Relaxed structures: Pnma SrZrO3(010) on P42/nmc ZrO2(001)

2 cells of SrZrO3(010) on 5 of ZrO2(001), with [101] along [120]; the film is strained by −1.7% and −2.4% in the plane and +1.6% along its normal. The learned potential PET-MAD placed the film on the substrate, for up to three pairs of terminations. DFT then relaxed up to 6 Å on each side of the interface, with the rest of the substrate held and the rest of the film rigid, and the same atoms of each slab alone.

The interface (130 O, 20 Sr and 55 Zr atoms), relaxed in r2SCAN+rVV10:
205
Lattice="3.5958 7.1917 0 -7.1917 3.5958 0 0 0 51.84" pbc="T T F"
O -5.412 3.603 6.731
O -1.817 3.603 6.731
O 1.779 3.603 6.731
O -1.817 7.199 6.731
O 1.779 7.199 6.731
Zr -1.815 1.804 7.678
Zr -5.41 5.4 7.678
Zr -1.815 5.4 7.678
Zr 1.781 5.4 7.678
Zr -1.815 8.995 7.678
O -3.612 1.808 8.616
O -0.016 1.808 8.616
O -3.612 5.404 8.616
O -0.016 5.404 8.616
O -3.612 9 8.616
O -5.41 3.605 9.348
O -1.815 3.605 9.348
O 1.781 3.605 9.348
O -1.815 7.201 9.348
O 1.781 7.201 9.348
Zr -3.615 3.597 10.318
Zr -0.019 3.597 10.318
Zr -3.615 7.193 10.318
Zr -0.019 7.193 10.318
Zr 3.577 7.193 10.318
O -0.006 1.799 11.323
O -3.602 5.395 11.323
O -0.006 5.395 11.323
O -3.602 8.991 11.323
O -0.006 8.991 11.323
O -5.395 3.596 11.928
O -1.799 3.596 11.928
O 1.796 3.596 11.928
O -1.8 7.192 11.928
O 1.796 7.192 11.928
Zr -1.798 1.798 12.937
Zr -5.394 5.394 12.937
Zr -1.798 5.394 12.937
Zr 1.798 5.394 12.937
Zr -1.798 8.99 12.937
O -3.596 1.798 13.978
O 0 1.798 13.978
O -3.596 5.394 13.978
O 0 5.394 13.978
O -3.596 8.99 13.978
O -5.394 3.596 14.497
O -1.798 3.596 14.497
O 1.798 3.596 14.497
O -1.798 7.192 14.497
O 1.798 7.192 14.497
Zr 0 0 15.538
Zr -3.596 3.596 15.538
Zr 0 3.596 15.538
Zr -3.596 7.192 15.538
Zr 0 7.192 15.538
O -3.596 1.798 16.579
O 0 1.798 16.579
O -3.596 5.394 16.579
O 0 5.394 16.579
O -3.596 8.99 16.579
O -5.394 3.596 17.097
O -1.798 3.596 17.097
O 1.798 3.596 17.097
O -1.798 7.192 17.097
O 1.798 7.192 17.097
Zr -1.798 1.798 18.139
Zr -5.394 5.394 18.139
Zr -1.798 5.394 18.139
Zr 1.798 5.394 18.139
Zr -1.798 8.99 18.139
O 0.004 1.801 19.135
O -3.598 9.14 19.106
O -3.596 1.798 19.191
O -3.583 5.4 19.229
O -0.015 5.449 19.166
O -1.792 3.603 19.621
O -5.38 7.215 19.696
O -5.364 3.623 19.758
O -1.85 7.236 19.789
O 1.77 7.24 19.759
Zr -3.522 3.576 20.726
Zr -0.028 3.574 20.716
Zr -0.011 7.232 20.747
Zr -3.571 10.765 20.713
Zr -3.653 6.99 20.839
O 0.029 1.785 21.652
O -0.035 5.422 21.743
O -3.716 8.918 21.685
O -0.232 9.031 21.817
O -3.839 5.225 21.885
O -1.762 3.541 22.147
O 1.769 3.55 22.316
O 1.635 7.312 22.442
O -5.727 3.506 22.529
O -2.053 7.009 22.487
Zr 1.742 5.414 23.136
Zr -5.676 5.354 23.303
Zr -2.077 8.858 23.294
Zr -2.138 1.98 23.459
Zr -1.547 5.256 23.588
O -0.289 1.994 24.313
O 0.255 4.913 24.299
O -2.621 3.728 24.434
O -0.444 8.572 24.395
O -3.83 9.097 24.379
O -4.871 5.386 25.122
O -1.898 6.095 25.48
O 1.025 7.045 26.277
Zr 0.715 2.437 26.373
Zr -2.792 4.252 26.445
Zr -0.863 7.828 26.419
Zr 2.737 5.954 26.451
O 0.157 0.533 26.674
O -1.049 3.383 26.844
O 1.752 4.173 26.794
O -3.765 2.577 26.896
O -2.682 8.559 26.929
Sr -1.881 1.425 28.4
O -2.837 4.838 28.399
Sr -5.58 3.258 28.526
Sr 0.012 5.044 28.497
O -6.04 5.776 28.461
O -0.677 7.416 28.459
O 2.544 6.208 28.552
Sr -3.797 7.059 28.575
O -3.886 2.605 30.238
O -1.061 3.04 30.16
O -2.83 8.434 30.335
O 1.455 4.403 30.391
Zr 0.898 2.443 30.549
Zr -2.685 4.255 30.532
Zr 2.696 6.042 30.604
Zr -0.873 7.835 30.551
O -6.865 4.083 30.832
O -1.45 5.868 30.849
O -4.332 5.456 30.865
O 1.079 7.288 30.881
Sr -1.624 1.572 32.635
O 0.686 2.764 32.637
Sr -5.234 3.424 32.637
O -2.649 3.85 32.637
Sr 0.159 5.223 32.637
O 2.745 5.648 32.637
Sr -3.422 6.966 32.635
O -1.112 8.158 32.637
O -6.849 4.072 34.433
O -4.322 5.471 34.417
O -1.455 5.87 34.433
O 1.072 7.269 34.417
Zr 0.906 2.443 34.719
Zr -2.691 4.24 34.718
Zr 2.703 6.038 34.718
Zr -0.892 7.837 34.719
O -3.924 2.61 35.008
O -1.057 3.012 35.021
O 1.47 4.408 35.008
O -2.855 8.405 35.021
Sr -1.954 1.515 36.801
Sr -5.54 3.258 36.8
O -2.731 4.629 36.802
Sr -0.146 5.056 36.8
O -6.069 5.718 36.802
O 2.662 6.427 36.802
Sr -3.752 6.909 36.801
O -0.675 7.516 36.802
O -3.928 2.61 38.597
O -1.06 3.008 38.586
O 1.466 4.408 38.597
O -2.857 8.402 38.586
Zr 0.906 2.442 38.884
Zr -2.691 4.24 38.883
Zr 2.703 6.038 38.883
Zr -0.892 7.836 38.884
O -6.852 4.072 39.174
O -4.324 5.47 39.188
O -1.458 5.87 39.174
O 1.07 7.268 39.188
Sr -1.631 1.587 40.949
Sr -5.233 3.406 40.947
Sr 0.161 5.204 40.947
Sr -3.429 6.981 40.949
O 0.703 2.75 40.954
O -2.66 3.876 40.954
O 2.734 5.674 40.954
O -1.095 8.143 40.954
O -6.758 4.035 42.826
O -4.271 5.559 42.823
O -1.364 5.833 42.826
O 1.123 7.356 42.823
Zr 0.898 2.455 43.075
Zr -2.688 4.226 43.076
Zr 2.705 6.024 43.076
Zr -0.9 7.849 43.075
O -4.018 2.663 43.278
O -1.103 2.908 43.277
O 1.375 4.462 43.278
O -2.901 8.302 43.277
Sr -1.922 1.394 44.999
Sr -5.583 3.385 45.003
Sr -0.189 5.183 45.003
Sr -3.72 6.788 44.999
O -2.65 4.57 45.115
O -6.056 5.799 45.116
O 2.743 6.368 45.115
O -0.662 7.597 45.116

The strained slab of Pnma SrZrO3(010) alone (60 O, 20 Sr and 20 Zr atoms), relaxed in r2SCAN+rVV10:
100
Lattice="3.5958 7.1917 0 -7.1917 3.5958 0 0 0 32" pbc="T T F"
O -6.904 4.092 6.535
O -4.353 5.43 6.516
O -1.511 5.889 6.537
O 1.041 7.228 6.514
Zr 0.899 2.368 6.855
Zr -2.745 4.297 6.855
Zr 2.649 6.096 6.853
Zr -0.899 7.761 6.855
O -3.758 2.531 7.103
O -0.976 3.17 7.097
O 1.635 4.329 7.101
O -2.774 8.564 7.094
Sr -1.959 1.564 8.743
Sr -5.513 3.225 8.746
Sr -0.118 5.023 8.746
Sr -3.756 6.958 8.741
O -2.77 4.641 8.833
O -6.1 5.677 8.832
O 2.623 6.438 8.832
O -0.706 7.475 8.832
O -3.927 2.602 10.606
O -1.067 3.013 10.595
O 1.466 4.4 10.607
O -2.865 8.407 10.594
Zr 0.899 2.442 10.921
Zr -2.696 4.24 10.921
Zr 2.698 6.038 10.921
Zr -0.899 7.836 10.921
O -6.876 4.076 11.222
O -4.342 5.454 11.234
O -1.482 5.875 11.223
O 1.052 7.252 11.233
Sr -1.635 1.571 12.982
O 0.675 2.763 12.985
Sr -5.245 3.424 12.984
O -2.659 3.85 12.984
Sr 0.149 5.222 12.984
O 2.734 5.648 12.984
Sr -3.433 6.965 12.982
O -1.123 8.157 12.985
O -6.859 4.072 14.78
O -4.333 5.471 14.765
O -1.466 5.87 14.78
O 1.061 7.268 14.765
Zr 0.895 2.442 15.066
Zr -2.701 4.239 15.065
Zr 2.692 6.037 15.065
Zr -0.902 7.836 15.066
O -3.935 2.61 15.355
O -1.068 3.011 15.369
O 1.459 4.408 15.355
O -2.865 8.405 15.369
Sr -1.965 1.515 17.148
Sr -5.55 3.258 17.148
O -2.742 4.628 17.149
Sr -0.156 5.056 17.148
O -6.079 5.717 17.149
O 2.652 6.426 17.149
Sr -3.763 6.909 17.148
O -0.686 7.515 17.149
O -3.938 2.61 18.945
O -1.07 3.007 18.933
O 1.455 4.408 18.945
O -2.868 8.401 18.933
Zr 0.895 2.442 19.231
Zr -2.702 4.239 19.23
Zr 2.692 6.037 19.23
Zr -0.903 7.835 19.231
O -6.863 4.072 19.521
O -4.335 5.469 19.535
O -1.469 5.87 19.521
O 1.059 7.267 19.535
Sr -1.641 1.587 21.296
O 0.692 2.749 21.302
Sr -5.243 3.406 21.294
O -2.671 3.876 21.301
Sr 0.15 5.204 21.294
O 2.723 5.674 21.301
Sr -3.439 6.981 21.296
O -1.106 8.143 21.302
O -6.768 4.035 23.173
O -4.282 5.558 23.17
O -1.374 5.832 23.173
O 1.112 7.356 23.17
Zr 0.887 2.455 23.422
Zr -2.699 4.226 23.423
Zr 2.695 6.024 23.423
Zr -0.91 7.849 23.422
O -4.029 2.663 23.625
O -1.113 2.908 23.624
O 1.365 4.461 23.625
O -2.911 8.301 23.624
Sr -1.932 1.394 25.346
Sr -3.73 6.787 25.346
Sr -5.593 3.384 25.35
Sr -0.2 5.182 25.35
O -2.661 4.57 25.462
O -6.067 5.799 25.464
O 2.733 6.368 25.462
O -0.673 7.597 25.464

The interface (130 O, 20 Sr and 55 Zr atoms), relaxed in r2SCAN+rVV10:
205
Lattice="3.5958 7.1917 0 -7.1917 3.5958 0 0 0 51.84" pbc="T T F"
O -5.412 3.603 6.587
O -1.817 3.603 6.587
O 1.779 3.603 6.587
O -1.817 7.199 6.587
O 1.779 7.199 6.587
Zr -1.815 1.804 7.535
Zr -5.41 5.4 7.535
Zr -1.815 5.4 7.535
Zr 1.781 5.4 7.535
Zr -1.815 8.995 7.535
O -3.612 1.808 8.472
O -0.016 1.808 8.472
O -3.612 5.404 8.472
O -0.016 5.404 8.472
O -3.612 9 8.472
O -5.41 3.605 9.204
O -1.815 3.605 9.204
O 1.781 3.605 9.204
O -1.815 7.201 9.204
O 1.781 7.201 9.204
Zr -3.615 3.597 10.175
Zr -0.019 3.597 10.175
Zr -3.615 7.193 10.175
Zr -0.019 7.193 10.175
Zr 3.577 7.193 10.175
O -0.006 1.799 11.18
O -3.602 5.395 11.18
O -0.006 5.395 11.18
O -3.602 8.991 11.18
O -0.006 8.991 11.18
O -5.395 3.596 11.784
O -1.799 3.596 11.784
O 1.796 3.596 11.784
O -1.8 7.192 11.784
O 1.796 7.192 11.784
Zr -1.798 1.798 12.794
Zr -5.394 5.394 12.794
Zr -1.798 5.394 12.794
Zr 1.798 5.394 12.794
Zr -1.798 8.99 12.794
O -3.596 1.798 13.835
O 0 1.798 13.835
O -3.596 5.394 13.835
O 0 5.394 13.835
O -3.596 8.99 13.835
O -5.394 3.596 14.353
O -1.798 3.596 14.353
O 1.798 3.596 14.353
O -1.798 7.192 14.353
O 1.798 7.192 14.353
Zr 0 0 15.395
Zr -3.596 3.596 15.395
Zr 0 3.596 15.395
Zr -3.596 7.192 15.395
Zr 0 7.192 15.395
O -3.596 1.798 16.436
O 0 1.798 16.436
O -3.596 5.394 16.436
O 0 5.394 16.436
O -3.596 8.99 16.436
O -5.394 3.596 16.954
O -1.798 3.596 16.954
O 1.798 3.596 16.954
O -1.798 7.192 16.954
O 1.798 7.192 16.954
Zr -1.798 1.798 17.995
Zr -5.394 5.394 17.995
Zr -1.798 5.394 17.995
Zr 1.798 5.394 17.995
Zr -1.798 8.99 17.995
O -3.609 1.812 18.992
O 0.022 1.836 18.996
O -3.598 5.388 19.032
O -0.004 5.491 18.972
O -3.597 9.057 19.016
O -1.757 3.601 19.526
O 1.778 7.251 19.528
O 1.815 3.635 19.666
O -1.854 7.241 19.707
O -5.394 3.623 19.761
Zr -0.003 3.469 20.643
Zr -3.497 3.644 20.578
Zr 3.513 7.139 20.579
Zr 0.012 7.276 20.586
Zr -3.621 7.191 20.738
O -0.136 1.688 21.538
O -3.593 1.885 21.535
O -0.073 5.396 21.518
O -3.526 5.385 21.679
O -3.767 9.008 21.662
O -1.758 3.587 22.152
O 1.629 7.187 22.173
O 1.677 3.412 22.453
O -1.893 7.367 22.638
Zr -1.902 1.798 23.096
Zr 1.625 5.346 23.05
Zr -1.746 5.411 23.099
O -5.495 3.616 23.322
Zr -5.311 5.463 23.976
Zr -2.047 8.97 24.014
O -0.231 1.84 24.198
O -0.042 5.403 24.213
O -3.5 1.85 24.271
O -4.158 8.75 24.41
O -3.154 5.303 24.473
O -5.284 5.532 26.012
O -2.06 8.973 26.066
Sr -3.504 3.179 26.34
Sr 1.424 4.691 26.375
Sr -1.607 6.376 26.396
Sr -0.433 1.259 26.504
O -0.912 3.783 26.505
O 0.791 7.074 26.489
O -4.043 7.519 27.964
O -2.683 5.048 28.154
O -2.31 2.121 28.286
O 2.873 6.759 28.297
Zr -2.726 9.085 28.276
O -5.098 3.57 28.427
Zr -4.629 5.588 28.384
Zr 0.835 7.306 28.447
Zr -1.052 3.743 28.509
O 0.594 2.493 28.703
O -1.17 7.821 28.689
O 0.22 5.346 28.773
O -4.338 5.753 30.432
O -3.042 9.054 30.433
Sr -0.006 0.849 30.5
Sr -3.715 2.627 30.467
Sr 1.776 4.55 30.508
Sr -1.853 6.303 30.519
O -1.495 3.739 30.562
O 1.172 7.511 30.555
O 0.632 2.5 32.292
O -5.161 3.569 32.276
O 0.233 5.367 32.276
O -1.166 7.893 32.292
Zr -0.998 3.735 32.577
Zr -4.593 5.532 32.578
Zr 0.8 7.33 32.578
Zr -2.796 9.129 32.577
O -2.226 2.102 32.88
O -2.628 4.969 32.867
O 2.766 6.766 32.867
O -4.024 7.495 32.88
Sr -0.182 1.19 34.659
Sr -3.723 2.999 34.66
O -0.609 3.776 34.661
Sr 1.671 4.797 34.66
O -4.914 5.316 34.661
Sr -1.98 6.584 34.659
O 0.479 7.113 34.661
O -2.407 9.17 34.661
O -2.23 2.104 36.445
O -4.028 7.498 36.445
O -2.628 4.972 36.456
O 2.766 6.77 36.456
Zr -0.998 3.736 36.742
Zr -4.594 5.533 36.742
Zr 0.8 7.331 36.742
Zr -2.796 9.13 36.742
O 0.632 2.503 37.032
O -5.162 3.571 37.047
O 0.231 5.369 37.047
O -1.166 7.897 37.032
Sr -0.016 0.885 38.826
Sr -3.666 2.669 38.824
O -1.388 3.693 38.826
Sr 1.728 4.467 38.824
O -4.272 5.752 38.826
Sr -1.814 6.279 38.826
O 1.121 7.55 38.826
O -3.186 9.087 38.826
O 0.632 2.5 40.622
O -5.161 3.569 40.606
O 0.233 5.367 40.606
O -1.166 7.893 40.622
Zr -0.998 3.729 40.895
Zr -4.589 5.529 40.896
Zr 0.804 7.327 40.896
Zr -2.795 9.122 40.895
O -2.238 2.107 41.21
O -2.625 4.975 41.199
O 2.769 6.773 41.199
O -4.036 7.501 41.21
O -0.611 3.795 42.98
O -4.935 5.336 42.98
O 0.459 7.134 42.98
O -2.409 9.188 42.98
Sr -0.204 1.156 43.063
Sr -3.676 2.993 43.068
Sr 1.718 4.791 43.068
Sr -2.002 6.55 43.063
O -2.085 2.017 44.734
O -2.696 4.808 44.727
O 2.698 6.606 44.727
O -3.883 7.41 44.734
Zr -0.938 3.778 44.962
Zr -4.665 5.529 44.962
Zr 0.728 7.327 44.962
Zr -2.736 9.172 44.962
O 0.64 2.517 45.252
O -5.175 3.575 45.276
O 0.219 5.373 45.276
O -1.158 7.911 45.252

The strained slab of Pnma SrZrO3(010) alone (60 O, 20 Sr and 20 Zr atoms), relaxed in r2SCAN+rVV10:
100
Lattice="3.5958 7.1917 0 -7.1917 3.5958 0 0 0 32" pbc="T T F"
O -0.673 3.711 6.531
O -4.835 5.317 6.532
O 0.565 7.113 6.531
O -2.475 9.097 6.531
Sr -0.061 1.239 6.656
Sr -3.849 2.97 6.654
Sr 1.551 4.767 6.653
Sr -1.85 6.628 6.654
O -2.328 2.151 8.364
O -2.576 5.066 8.372
O 2.82 6.865 8.374
O -4.13 7.545 8.371
Zr -1.013 3.736 8.574
Zr -4.58 5.543 8.574
Zr 0.816 7.341 8.574
Zr -2.811 9.128 8.574
O 0.597 2.42 8.821
O -5.078 3.524 8.82
O 0.316 5.323 8.822
O -1.2 7.813 8.819
Sr -0.031 0.887 10.703
Sr -3.656 2.676 10.7
O -1.356 3.698 10.686
Sr 1.737 4.471 10.699
O -4.287 5.726 10.687
Sr -1.829 6.282 10.703
O 1.107 7.527 10.687
O -3.153 9.09 10.687
O 0.633 2.499 12.481
O -5.16 3.568 12.466
O 0.234 5.366 12.466
O -1.165 7.893 12.481
Zr -0.997 3.735 12.767
Zr -4.592 5.532 12.767
Zr 0.802 7.33 12.767
Zr -2.795 9.129 12.767
O -2.225 2.101 13.07
O -2.627 4.968 13.056
O 2.767 6.766 13.056
O -4.023 7.495 13.07
Sr -0.181 1.19 14.849
Sr -3.722 2.998 14.849
Sr 1.672 4.796 14.849
Sr -1.979 6.584 14.849
O -0.608 3.776 14.85
O -4.913 5.315 14.85
O 0.48 7.113 14.85
O -2.406 9.169 14.85
O -2.229 2.104 16.634
O -2.627 4.972 16.646
O 2.767 6.77 16.646
O -4.027 7.497 16.634
Zr -0.997 3.735 16.932
Zr -4.593 5.532 16.932
Zr 0.801 7.33 16.932
Zr -2.795 9.129 16.932
O 0.633 2.502 17.222
O -5.161 3.57 17.237
O 0.232 5.368 17.237
O -1.165 7.896 17.222
Sr -0.015 0.885 19.015
Sr -3.665 2.668 19.013
O -1.387 3.693 19.015
Sr 1.729 4.466 19.013
O -4.271 5.752 19.016
Sr -1.813 6.279 19.015
O 1.122 7.55 19.016
O -3.185 9.087 19.015
O 0.633 2.499 20.811
O -5.16 3.568 20.796
O 0.234 5.366 20.796
O -1.165 7.893 20.811
Zr -0.996 3.728 21.084
Zr -4.588 5.529 21.085
Zr 0.805 7.327 21.085
Zr -2.794 9.122 21.084
O -2.237 2.107 21.399
O -2.624 4.975 21.389
O 2.77 6.773 21.389
O -4.035 7.501 21.399
O -0.61 3.794 23.17
O -4.934 5.336 23.169
O 0.46 7.134 23.169
O -2.408 9.188 23.17
Sr -0.203 1.155 23.253
Sr -3.675 2.992 23.258
Sr 1.719 4.79 23.258
Sr -2.001 6.549 23.253
O -2.084 2.016 24.924
O -2.695 4.808 24.917
O 2.699 6.606 24.917
O -3.882 7.41 24.924
Zr -0.937 3.778 25.152
Zr -4.664 5.528 25.151
Zr 0.73 7.326 25.151
Zr -2.734 9.171 25.152
O 0.641 2.516 25.442
O -1.157 7.91 25.442
O -5.173 3.575 25.466
O 0.22 5.372 25.466
